Relaxed structures: P-3m1 Ni2In3(01-11) on Imma Zn2SnO4(100) [spinel (110)]

4 cells of Ni2In3(01-11) on 2 of Zn2SnO4(100), with [2-1-10] along [001]; the film is strained by −1.1% and −3.9% in the plane and +2.4% along its normal. The learned potential PET-MAD placed the film on the substrate, for up to three pairs of terminations. DFT then relaxed up to 6 Å on each side of the interface, with the rest of the substrate held and the rest of the film rigid, and the same atoms of each slab alone.

The interface (48 In, 32 Ni, 128 O, 32 Sn and 64 Zn atoms), relaxed in r2SCAN+rVV10:
304
Lattice="0 8.6596 0 -12.4719 0 0 0 0 50.4" pbc="T T F"
O -7.793 8.449 7.101
O -1.558 8.449 7.101
O -10.913 8.485 7.144
O -4.677 8.485 7.144
Zn -7.793 6.546 7.305
Zn -1.557 6.546 7.305
Sn -12.428 0.073 8.379
Sn -9.396 0.074 8.377
Sn -6.192 0.073 8.379
Sn -3.16 0.074 8.377
O -9.24 6.504 8.523
O -6.348 6.5 8.524
O -3.004 6.504 8.523
O -0.112 6.5 8.524
O -12.393 2.069 8.61
O -9.432 2.07 8.61
O -6.157 2.069 8.61
O -3.196 2.07 8.61
Zn -10.911 5.753 8.892
Zn -4.675 5.753 8.892
Zn -7.793 2.835 8.97
Zn -1.557 2.835 8.97
O -10.912 8.603 9.898
O -7.794 8.624 9.854
O -4.676 8.603 9.898
O -1.558 8.624 9.854
Zn -10.911 2.143 9.964
Zn -4.675 2.143 9.964
Zn -7.796 6.604 10.127
Zn -1.56 6.604 10.127
O -10.912 4.321 10.182
O -4.676 4.321 10.182
O -7.795 4.372 10.182
O -1.559 4.372 10.182
Zn -7.795 1.171 11.494
Zn -1.56 1.171 11.494
Zn -10.913 7.493 11.528
Zn -4.677 7.493 11.528
O -12.372 2.283 11.556
O -9.457 2.283 11.557
O -6.136 2.283 11.556
O -3.221 2.283 11.557
Sn -9.352 4.318 11.575
Sn -6.237 4.318 11.574
Sn -3.116 4.318 11.575
Sn -0.002 4.318 11.574
O -9.263 6.367 11.558
O -6.329 6.367 11.557
O -3.027 6.367 11.558
O -0.093 6.367 11.557
O -10.913 4.324 12.957
O -7.795 4.335 12.957
O -4.677 4.324 12.957
O -1.559 4.335 12.957
Zn -10.913 2.165 13.054
Zn -4.677 2.165 13.054
Zn -7.795 6.495 13.054
Zn -1.559 6.495 13.054
O -10.913 0.006 13.151
O -4.677 0.006 13.151
O -7.795 8.654 13.151
O -1.559 8.654 13.151
Sn -9.354 0 14.55
Sn -6.236 0 14.55
Sn -3.118 0 14.55
Sn 0 0 14.55
O -12.366 2.038 14.55
O -9.46 2.038 14.55
O -6.13 2.038 14.55
O -3.224 2.038 14.55
Zn -7.795 3.108 14.55
Zn -1.559 3.108 14.55
Zn -10.913 5.552 14.55
Zn -4.677 5.552 14.55
O -9.248 6.622 14.55
O -6.341 6.622 14.55
O -3.013 6.622 14.55
O -0.106 6.622 14.55
O -10.913 0.006 15.949
O -4.677 0.006 15.949
O -7.795 8.654 15.949
O -1.559 8.654 15.949
Zn -10.913 2.165 16.046
Zn -4.677 2.165 16.046
Zn -7.795 6.495 16.046
Zn -1.559 6.495 16.046
O -10.913 4.324 16.143
O -7.795 4.335 16.143
O -4.677 4.324 16.143
O -1.559 4.335 16.143
Zn -7.795 1.222 17.542
Zn -1.559 1.222 17.542
O -12.366 2.292 17.542
O -9.46 2.292 17.542
O -6.13 2.292 17.542
O -3.224 2.292 17.542
Sn -9.354 4.33 17.542
Sn -6.236 4.33 17.542
Sn -3.118 4.33 17.542
Sn 0 4.33 17.542
O -9.248 6.368 17.542
O -6.341 6.368 17.542
O -3.013 6.368 17.542
O -0.106 6.368 17.542
Zn -10.913 7.438 17.542
Zn -4.677 7.438 17.542
O -10.913 4.324 18.941
O -7.795 4.335 18.941
O -4.677 4.324 18.941
O -1.559 4.335 18.941
Zn -10.913 2.165 19.038
Zn -4.677 2.165 19.038
Zn -7.795 6.495 19.038
Zn -1.559 6.495 19.038
O -10.913 0.006 19.135
O -4.677 0.006 19.135
O -7.795 8.654 19.135
O -1.559 8.654 19.135
Sn -9.354 0 20.534
Sn -6.236 0 20.534
Sn -3.118 0 20.534
Sn 0 0 20.534
O -12.366 2.038 20.534
O -9.46 2.038 20.534
O -6.13 2.038 20.534
O -3.224 2.038 20.534
Zn -7.795 3.108 20.534
Zn -1.559 3.108 20.534
Zn -10.913 5.552 20.534
Zn -4.677 5.552 20.534
O -9.248 6.622 20.534
O -6.341 6.622 20.534
O -3.013 6.622 20.534
O -0.106 6.622 20.534
O -10.913 0.006 21.933
O -4.677 0.006 21.933
O -7.795 8.654 21.933
O -1.559 8.654 21.933
Zn -10.913 2.165 22.03
Zn -4.677 2.165 22.03
Zn -7.795 6.495 22.03
Zn -1.559 6.495 22.03
O -10.913 4.324 22.127
O -7.795 4.335 22.127
O -4.677 4.324 22.127
O -1.559 4.335 22.127
Zn -7.795 1.222 23.526
Zn -1.559 1.222 23.526
O -12.366 2.292 23.526
O -9.46 2.292 23.526
O -6.13 2.292 23.526
O -3.224 2.292 23.526
Sn -9.354 4.33 23.526
Sn -6.236 4.33 23.526
Sn -3.118 4.33 23.526
Sn 0 4.33 23.526
O -9.248 6.368 23.526
O -6.341 6.368 23.526
O -3.013 6.368 23.526
O -0.106 6.368 23.526
Zn -10.913 7.438 23.526
Zn -4.677 7.438 23.526
O -10.913 4.324 24.925
O -7.795 4.335 24.925
O -4.677 4.324 24.925
O -1.559 4.335 24.925
Zn -10.913 2.165 25.023
Zn -4.677 2.165 25.023
Zn -7.795 6.495 25.023
Zn -1.559 6.495 25.023
O -10.913 0.006 25.119
O -4.677 0.006 25.119
O -7.795 8.654 25.119
O -1.559 8.654 25.119
Sn -9.34 0 26.513
Sn -6.249 0.011 26.529
Sn -3.119 0.002 26.507
Sn -0.004 0.005 26.501
O -12.364 2.03 26.49
O -9.438 2.03 26.463
O -6.127 2.046 26.544
O -3.231 2.034 26.515
Zn -7.785 3.127 26.536
Zn -1.566 3.083 26.474
Zn -10.901 5.544 26.495
Zn -4.678 5.592 26.457
O -9.25 6.63 26.507
O -3.005 6.635 26.505
O -6.353 6.643 26.564
O -0.1 6.626 26.592
O -7.797 0.023 27.944
O -4.673 0.044 27.921
Zn -10.855 2.166 27.918
O -10.917 8.631 27.906
O -1.561 8.652 27.909
Zn -4.734 2.204 28.032
O -10.918 4.277 28.044
O -4.704 4.38 28.047
O -1.499 4.294 28.063
O -7.775 4.388 28.093
Zn -1.481 6.537 28.124
Zn -7.852 6.589 28.117
Zn -10.97 7.165 29.194
Zn -4.601 7.282 29.252
O -12.3 2.068 29.422
O -9.409 2.231 29.373
Sn -3.08 4.391 29.396
O -9.325 6.312 29.448
O -2.962 6.395 29.423
Zn -1.651 1.206 29.485
O -3.291 2.332 29.464
Sn -12.443 4.095 29.462
Sn -9.36 4.293 29.478
Sn -6.236 4.482 29.466
O -6.333 6.545 29.608
O -6.128 2.398 29.669
O -0.059 6.172 29.7
Zn -7.808 1.119 29.784
Zn -10.777 1.603 30.798
O -10.89 4.006 30.814
O -1.574 4.088 30.821
O -7.794 4.412 30.836
O -4.63 4.487 30.755
Zn -4.613 2.432 31.064
In -7.101 7.489 31.643
In -0.702 5.821 31.891
In -0.963 0.735 31.995
Ni -8.787 0.845 32.225
In -7.231 2.824 32.264
Ni -2.431 2.971 32.423
Ni -8.546 5.313 32.485
Ni -2.537 7.382 32.647
In -3.793 5.191 32.784
In -10.038 7.363 32.785
In -10.047 3.238 32.909
In -3.81 0.827 32.986
Ni -11.214 0.969 33.317
Ni -5.059 2.982 33.59
Ni -5.059 7.333 33.563
Ni -11.334 5.353 33.723
In -0.35 3.137 33.875
In -6.546 5.247 33.983
In -6.657 0.67 34.066
In -0.358 7.56 34.118
In -9.275 0.89 35.058
In -2.959 3.035 35.07
In -9.184 5.296 35.102
In -3.023 7.373 35.205
Ni -10.791 3.115 35.49
Ni -4.529 5.195 35.525
Ni -4.584 0.888 35.583
Ni -10.79 7.394 35.596
In -12.042 0.959 36.103
In -5.855 3.047 36.106
In -12.08 5.237 36.171
In -5.841 7.347 36.151
Ni -0.912 3.065 36.73
Ni -7.172 0.885 36.752
Ni -7.158 5.203 36.769
Ni -0.913 7.423 36.76
In -2.482 0.925 37.106
In -8.732 3.054 37.075
In -2.487 5.195 37.116
In -8.723 7.412 37.12
In -5.093 0.899 38.292
In -11.329 3.064 38.292
In -5.093 5.229 38.292
In -11.329 7.394 38.292
Ni -0.421 0.898 38.635
Ni -6.657 3.063 38.635
Ni -0.421 5.228 38.635
Ni -6.657 7.393 38.635
In -7.963 0.898 39.271
In -1.727 3.062 39.271
In -7.963 5.227 39.271
In -1.727 7.392 39.271
Ni -3.044 0.898 39.86
Ni -9.28 3.063 39.86
Ni -3.044 5.228 39.86
Ni -9.28 7.393 39.86
In -10.827 0.897 40.243
In -4.591 3.062 40.243
In -10.827 5.227 40.243
In -4.591 7.392 40.243
In -1.002 0.897 41.388
In -7.238 3.062 41.388
In -1.002 5.227 41.388
In -7.238 7.392 41.388
Ni -8.798 0.898 41.809
Ni -2.562 3.063 41.809
Ni -8.798 5.228 41.809
Ni -2.562 7.392 41.809
In -3.707 0.897 42.664
In -9.943 3.062 42.664
In -3.707 5.227 42.664
In -9.943 7.392 42.664
Ni -11.347 0.899 42.817
Ni -5.111 3.064 42.817
Ni -11.347 5.229 42.817
Ni -5.111 7.394 42.817
In -6.61 0.898 43.325
In -0.374 3.063 43.325
In -6.61 5.228 43.325
In -0.374 7.393 43.325

The strained slab of P-3m1 Ni2In3(01-11) alone (48 In and 32 Ni atoms), relaxed in r2SCAN+rVV10:
80
Lattice="0 8.6596 0 -12.4719 0 0 0 0 25.6" pbc="T T F"
In -1.006 0.901 7.201
In -7.244 3.066 7.199
In -1.007 5.232 7.198
In -7.244 7.396 7.198
Ni -8.771 0.902 7.676
Ni -2.535 3.066 7.676
Ni -8.772 5.232 7.676
Ni -2.534 7.396 7.676
In -3.915 0.901 7.836
In -10.151 3.067 7.837
In -3.913 5.231 7.839
In -10.151 7.397 7.838
Ni -11.289 0.902 8.691
Ni -5.053 3.066 8.69
Ni -11.289 5.232 8.691
Ni -5.053 7.396 8.69
In -6.613 0.901 9.096
In -0.378 3.068 9.096
In -6.614 5.232 9.095
In -0.378 7.395 9.097
In -9.256 0.902 10.249
In -3.021 3.067 10.249
In -9.256 5.233 10.249
In -3.021 7.399 10.249
Ni -4.576 0.903 10.639
Ni -10.81 3.067 10.636
Ni -4.575 5.233 10.637
Ni -10.811 7.398 10.638
In -12.116 0.903 11.213
In -5.881 3.068 11.213
In -12.115 5.232 11.214
In -5.88 7.398 11.213
Ni -7.181 0.903 11.867
Ni -0.946 3.068 11.867
Ni -7.182 5.233 11.868
Ni -0.946 7.398 11.867
In -2.514 0.903 12.217
In -8.75 3.068 12.217
In -2.514 5.233 12.216
In -8.75 7.398 12.217
In -5.121 0.905 13.391
In -11.357 3.07 13.391
In -5.121 5.235 13.391
In -11.357 7.4 13.391
Ni -0.449 0.905 13.734
Ni -6.685 3.07 13.734
Ni -0.449 5.234 13.734
Ni -6.685 7.399 13.734
In -7.991 0.904 14.371
In -1.755 3.069 14.371
In -7.991 5.234 14.371
In -1.755 7.399 14.371
Ni -3.071 0.904 14.96
Ni -9.307 3.069 14.96
Ni -3.071 5.234 14.96
Ni -9.307 7.399 14.96
In -10.854 0.904 15.342
In -4.618 3.068 15.342
In -10.854 5.233 15.342
In -4.618 7.398 15.342
In -1.03 0.904 16.488
In -7.266 3.069 16.488
In -1.03 5.234 16.488
In -7.266 7.399 16.488
Ni -8.825 0.904 16.908
Ni -2.59 3.069 16.908
Ni -8.825 5.234 16.908
Ni -2.59 7.399 16.908
In -3.734 0.904 17.763
In -9.97 3.069 17.763
In -3.734 5.234 17.763
In -9.97 7.398 17.763
Ni -11.374 0.905 17.917
Ni -5.138 3.07 17.917
Ni -11.374 5.235 17.917
Ni -5.138 7.4 17.917
In -6.638 0.904 18.425
In -0.402 3.069 18.425
In -6.638 5.234 18.425
In -0.402 7.399 18.425

The interface (48 In, 32 Ni, 128 O, 32 Sn and 64 Zn atoms), relaxed in r2SCAN+rVV10:
304
Lattice="0 8.6596 0 -12.4719 0 0 0 0 50.4" pbc="T T F"
O -6.434 6.796 6.782
O -0.198 6.796 6.782
O -11.803 1.798 6.976
O -5.567 1.798 6.976
Sn -12.334 8.655 7.415
Sn -6.098 8.655 7.415
Zn -11.736 5.498 7.571
Zn -5.5 5.498 7.571
O -7.718 8.602 8.574
O -1.482 8.602 8.574
Zn -10.824 1.905 8.658
Zn -4.588 1.905 8.658
O -10.956 4.312 8.699
O -4.72 4.312 8.699
O -10.816 8.512 8.678
O -4.58 8.512 8.678
O -7.754 4.628 8.767
O -1.518 4.628 8.767
Zn -7.844 6.718 8.867
Zn -1.608 6.718 8.867
O -9.438 2.311 10.01
O -3.202 2.311 10.01
Zn -7.787 1.179 10.076
Zn -1.551 1.179 10.076
O -12.353 2.265 10.13
O -6.117 2.265 10.13
Sn -9.338 4.346 10.062
Sn -3.102 4.346 10.062
Sn -6.271 4.283 10.181
Sn -0.035 4.283 10.181
O -6.296 6.345 10.212
O -0.06 6.345 10.212
O -9.282 6.373 10.212
O -3.046 6.373 10.212
Zn -10.916 7.447 10.239
Zn -4.68 7.447 10.239
O -10.888 4.298 11.512
O -4.652 4.298 11.512
Zn -10.901 2.182 11.643
Zn -4.665 2.182 11.643
O -7.83 4.304 11.554
O -1.594 4.304 11.554
Zn -7.792 6.451 11.69
Zn -1.556 6.451 11.69
O -7.799 8.648 11.746
O -1.563 8.648 11.746
O -10.909 0.047 11.777
O -4.673 0.047 11.777
Sn -9.354 0 13.144
Sn -6.236 0 13.144
Sn -3.118 0 13.144
Sn 0 0 13.144
O -12.366 2.038 13.144
O -9.46 2.038 13.144
O -6.13 2.038 13.144
O -3.224 2.038 13.144
Zn -7.795 3.108 13.144
Zn -1.559 3.108 13.144
Zn -10.913 5.552 13.144
Zn -4.677 5.552 13.144
O -9.248 6.622 13.144
O -6.341 6.622 13.144
O -3.013 6.622 13.144
O -0.106 6.622 13.144
O -10.913 0.006 14.543
O -4.677 0.006 14.543
O -7.795 8.654 14.543
O -1.559 8.654 14.543
Zn -10.913 2.165 14.64
Zn -4.677 2.165 14.64
Zn -7.795 6.495 14.64
Zn -1.559 6.495 14.64
O -10.913 4.324 14.737
O -7.795 4.335 14.737
O -4.677 4.324 14.737
O -1.559 4.335 14.737
Zn -7.795 1.222 16.136
Zn -1.559 1.222 16.136
O -12.366 2.292 16.136
O -9.46 2.292 16.136
O -6.13 2.292 16.136
O -3.224 2.292 16.136
Sn -9.354 4.33 16.136
Sn -6.236 4.33 16.136
Sn -3.118 4.33 16.136
Sn 0 4.33 16.136
O -9.248 6.368 16.136
O -6.341 6.368 16.136
O -3.013 6.368 16.136
O -0.106 6.368 16.136
Zn -10.913 7.438 16.136
Zn -4.677 7.438 16.136
O -10.913 4.324 17.535
O -7.795 4.335 17.535
O -4.677 4.324 17.535
O -1.559 4.335 17.535
Zn -10.913 2.165 17.632
Zn -4.677 2.165 17.632
Zn -7.795 6.495 17.632
Zn -1.559 6.495 17.632
O -10.913 0.006 17.729
O -4.677 0.006 17.729
O -7.795 8.654 17.729
O -1.559 8.654 17.729
Sn -9.354 0 19.128
Sn -6.236 0 19.128
Sn -3.118 0 19.128
Sn 0 0 19.128
O -12.366 2.038 19.128
O -9.46 2.038 19.128
O -6.13 2.038 19.128
O -3.224 2.038 19.128
Zn -7.795 3.108 19.128
Zn -1.559 3.108 19.128
Zn -10.913 5.552 19.128
Zn -4.677 5.552 19.128
O -9.248 6.622 19.128
O -6.341 6.622 19.128
O -3.013 6.622 19.128
O -0.106 6.622 19.128
O -10.913 0.006 20.528
O -4.677 0.006 20.528
O -7.795 8.654 20.528
O -1.559 8.654 20.528
Zn -10.913 2.165 20.625
Zn -4.677 2.165 20.625
Zn -7.795 6.495 20.625
Zn -1.559 6.495 20.625
O -10.913 4.324 20.721
O -7.795 4.335 20.721
O -4.677 4.324 20.721
O -1.559 4.335 20.721
Zn -7.795 1.222 22.121
Zn -1.559 1.222 22.121
O -12.366 2.292 22.121
O -9.46 2.292 22.121
O -6.13 2.292 22.121
O -3.224 2.292 22.121
Sn -9.354 4.33 22.121
Sn -6.236 4.33 22.121
Sn -3.118 4.33 22.121
Sn 0 4.33 22.121
O -9.248 6.368 22.121
O -6.341 6.368 22.121
O -3.013 6.368 22.121
O -0.106 6.368 22.121
Zn -10.913 7.438 22.121
Zn -4.677 7.438 22.121
O -10.913 4.324 23.52
O -7.795 4.335 23.52
O -4.677 4.324 23.52
O -1.559 4.335 23.52
Zn -10.913 2.165 23.617
Zn -4.677 2.165 23.617
Zn -7.795 6.495 23.617
Zn -1.559 6.495 23.617
O -10.913 0.006 23.714
O -4.677 0.006 23.714
O -7.795 8.654 23.714
O -1.559 8.654 23.714
Sn -9.354 0 25.113
Sn -6.236 0 25.113
Sn -3.118 0 25.113
Sn 0 0 25.113
O -12.366 2.038 25.113
O -9.46 2.038 25.113
O -6.13 2.038 25.113
O -3.224 2.038 25.113
Zn -7.795 3.108 25.113
Zn -1.559 3.108 25.113
Zn -10.913 5.552 25.113
Zn -4.677 5.552 25.113
O -9.248 6.622 25.113
O -6.341 6.622 25.113
O -3.013 6.622 25.113
O -0.106 6.622 25.113
O -10.906 0.038 26.474
O -4.691 0.015 26.526
O -1.555 0.001 26.503
Zn -10.933 2.236 26.51
Zn -4.689 2.242 26.545
O -7.792 8.61 26.511
Zn -7.735 6.425 26.583
O -10.937 4.317 26.696
O -7.746 4.291 26.735
O -1.57 4.367 26.721
Zn -1.607 6.527 26.676
O -4.743 4.345 26.769
Zn -10.75 7.338 27.86
O -9.437 2.222 27.978
O -3.228 2.368 27.97
O -9.179 6.271 28.008
Zn -1.617 1.279 28.057
O -12.394 2.29 28.076
Sn -9.361 4.248 28.076
Sn -0.044 4.346 28.121
O -3.078 6.402 28.074
O -0.025 6.399 28.07
Zn -7.819 1.087 28.153
O -6.16 2.205 28.212
Sn -6.249 4.277 28.214
Sn -3.136 4.421 28.172
Zn -4.682 7.44 28.175
O -6.367 6.337 28.3
Zn -10.941 1.772 29.251
Zn -4.548 1.958 29.375
O -10.934 4.284 29.423
O -7.862 4.22 29.527
O -1.565 4.328 29.495
O -11.004 8.459 29.466
O -4.7 4.199 29.59
Zn -7.917 6.515 29.578
Zn -0.381 7.484 29.64
O -1.654 0.207 29.678
O -7.975 8.554 29.784
O -4.575 8.636 29.85
O -9.753 1.925 30.803
O -3.276 2.241 30.933
Zn -7.959 2.781 30.923
O -9.319 6.361 30.977
Sn -9.742 8.378 31.071
In -6.258 0.1 31.162
Sn -2.933 0.229 31.194
Zn -1.814 3.631 31.26
In -11.038 5.219 31.355
O -12.423 6.939 31.445
In -4.757 3.85 31.835
In -10.914 2.197 32.587
Ni -12.206 8.51 32.581
Ni -6.522 2.203 32.719
Ni -6.64 6.639 32.767
Ni -0.132 4.054 32.946
In -1.23 6.302 33.116
In -7.648 4.377 33.276
In -1.24 1.883 33.385
In -7.775 0.116 33.503
In -4.263 6.371 33.579
Ni -2.658 4.18 33.657
Ni -2.62 8.414 33.66
In -4.305 1.872 34.04
Ni -8.843 6.501 34.124
Ni -8.91 2.313 34.159
In -10.545 4.518 34.384
In -10.524 8.519 34.429
In -6.715 6.471 35.442
In -6.802 2.17 35.495
In -0.74 4.222 35.496
In -0.728 8.492 35.462
Ni -2.365 6.412 35.605
Ni -2.336 2.039 35.777
Ni -8.443 4.305 35.872
Ni -8.48 8.626 35.977
In -3.662 4.258 36.2
In -3.641 8.526 36.295
In -9.784 2.143 36.502
In -9.697 6.438 36.558
Ni -4.793 2.091 37.089
Ni -11.123 4.287 37.113
Ni -4.814 6.397 37.126
Ni -11.125 8.589 37.088
In -0.214 2.071 37.41
In -0.219 6.402 37.419
In -6.413 4.279 37.467
In -6.408 8.616 37.462
In -2.79 2.105 38.618
In -9.026 4.27 38.618
In -2.79 6.434 38.618
In -9.026 8.599 38.618
Ni -10.59 2.104 38.962
Ni -4.354 4.269 38.962
Ni -10.59 6.434 38.962
Ni -4.354 8.599 38.962
In -5.66 2.103 39.598
In -11.896 4.268 39.598
In -5.66 6.433 39.598
In -11.896 8.598 39.598
Ni -0.741 2.104 40.187
Ni -6.977 4.269 40.187
Ni -0.741 6.433 40.187
Ni -6.977 8.598 40.187
In -8.523 2.103 40.569
In -2.287 4.268 40.569
In -8.523 6.433 40.569
In -2.287 8.598 40.569
In -11.171 2.103 41.715
In -4.935 4.268 41.715
In -11.171 6.433 41.715
In -4.935 8.598 41.715
Ni -6.495 2.103 42.135
Ni -0.259 4.268 42.135
Ni -6.495 6.433 42.135
Ni -0.259 8.598 42.135
In -1.403 2.103 42.99
In -7.639 4.268 42.99
In -1.403 6.433 42.99
In -7.639 8.598 42.99
Ni -9.044 2.104 43.144
Ni -2.808 4.269 43.144
Ni -9.044 6.434 43.144
Ni -2.808 8.599 43.144
In -4.307 2.103 43.652
In -10.543 4.268 43.652
In -4.307 6.433 43.652
In -10.543 8.598 43.652
